Relaxed structures: PbTiO3/NaSbO3 on NaNbO3(001)

Each layer is strained to the substrate's lattice, and an alloy is one ordered cell. In a superlattice, the layers' middles were held while the interfaces relaxed.

Bulk PbTiO3, strained in its (001) plane, started from a⁻a⁻c⁺ tilts (PbTiO3), relaxed in r2SCAN:
{"group": "Pnma", "cell": {"a": 5.492, "b": 7.966, "c": 5.492}, "sites": [["O", "4c", 0.0002, 0.25, 0.0084], ["O", "8d", 0.2344, 0.0039, 0.7344], ["Pb", "4c", 0.001, 0.75, 0.5005], ["Ti", "4a", 0, 0, 0]]}

Bulk PbTiO3, strained in its (001) plane, started from a⁻a⁻c⁻ tilts (PbTiO3), relaxed in r2SCAN:
{"group": "I4/mcm", "cell": {"a": 5.492, "c": 7.971}, "sites": [["O", "4a", 0, 0, 0.25], ["O", "8h", 0.2277, 0.2723, 0], ["Pb", "4b", 0, 0.5, 0.25], ["Ti", "4c", 0, 0, 0]]}

A superlattice of the two layers (11 Na, 72 O, 13 Pb, 11 Sb and 13 Ti atoms), relaxed in r2SCAN:
120
Lattice="5.492 0 0 0 5.492 0 0 -0.0008 46.9365" pbc="T T T"
Sb 0.009 5.471 0.021
Ti 2.741 2.718 0.099
O 3.969 1.223 0.183
O 4.265 3.951 0.186
O 0.447 0.094 1.934
Na 5.477 2.598 1.866
O 2.37 2.807 1.92
Na 2.78 5.329 1.866
O 3.884 1.134 3.495
O 4.358 3.886 3.486
Sb 2.752 2.74 3.838
Sb 5.488 5.489 3.84
O 1.143 1.588 4.172
O 1.603 4.333 4.166
Na 2.703 0.19 5.732
O 3.238 2.622 5.743
Na 0.045 2.938 5.735
O 5.002 5.363 5.745
O 1.146 1.591 7.303
O 1.6 4.337 7.303
Sb 0 0 7.648
Sb 2.746 2.746 7.648
O 3.892 1.155 7.993
O 4.346 3.901 7.993
O 0.486 0.121 9.56
Na 5.45 2.553 9.56
O 2.26 2.867 9.56
Na 2.788 5.299 9.56
O 3.892 1.155 11.126
O 4.346 3.901 11.126
Sb 0 0 11.472
Sb 2.746 2.746 11.472
O 1.146 1.591 11.817
O 1.6 4.337 11.817
Na 2.704 0.193 13.384
O 3.232 2.625 13.384
Na 0.042 2.939 13.384
O 5.006 5.371 13.384
O 1.143 1.593 14.942
O 1.602 4.342 14.969
Sb 5.486 0.005 15.291
Sb 2.747 2.744 15.291
O 3.885 1.15 15.632
O 4.348 3.9 15.64
O 0.452 0.155 17.202
Na 5.462 2.572 17.211
O 2.282 2.827 17.201
Na 2.768 5.301 17.2
O 3.86 1.128 18.847
O 4.343 3.899 18.796
Sb 2.738 2.741 19.119
Sb 5.489 5.491 19.115
O 1.622 4.372 19.312
O 1.109 1.631 19.448
O 3.046 2.779 21.056
O 5.265 5.4 21.061
Pb 2.734 0.033 21.256
Na 5.482 2.807 21.287
O 1.335 1.427 22.938
O 1.41 4.159 22.973
Ti 5.482 0.017 23.064
Ti 2.749 2.765 23.059
O 4.091 1.35 23.161
O 4.139 4.113 23.193
O 0.111 0.021 25.033
O 2.645 2.736 25.033
Pb 5.491 2.752 25.005
Pb 2.753 0.006 25.053
Ti 0.013 0.004 27.022
O 4.221 1.476 26.979
Ti 2.739 2.748 27.019
O 4.02 4.223 26.971
O 1.48 1.271 27.077
O 1.272 4.019 27.061
Pb 5.485 2.745 29.002
O 2.781 2.753 29.009
Pb 2.757 5.488 29.01
O 5.459 5.49 29.01
Ti 0 0 30.995
O 3.996 1.25 30.995
O 1.25 1.495 30.994
Ti 2.746 2.746 30.995
O 4.242 3.996 30.995
O 1.496 4.241 30.994
O 0 0 32.988
Pb 2.746 0 32.988
Pb 0 2.746 32.988
O 2.746 2.746 32.988
Ti 0 0 34.98
O 1.496 1.25 34.981
O 4.242 1.495 34.98
Ti 2.746 2.746 34.98
O 1.25 3.996 34.981
O 3.996 4.241 34.98
O 0 -0.001 36.973
Pb 2.746 -0.001 36.973
Pb 0 2.745 36.973
O 2.746 2.745 36.973
Ti 0.007 0.001 38.924
O 1.241 1.499 38.936
O 1.497 4.255 38.936
O 4.002 1.249 38.989
Ti 2.741 2.747 38.997
O 4.247 4.005 38.99
Pb 0.011 2.743 40.945
O 2.671 2.751 40.925
Pb 2.745 5.489 40.943
O 0.08 0.005 40.961
O 4.064 4.188 42.848
Ti 5.485 0 42.867
O 4.179 1.436 42.85
O 1.417 1.333 43.014
Ti 2.764 2.745 43.013
O 1.322 4.083 43.015
Pb 2.74 0 44.889
O 2.904 2.747 44.912
Pb 0.02 2.753 44.895
O 5.294 5.483 44.966
O 1.245 1.506 46.71
O 1.521 4.233 46.71
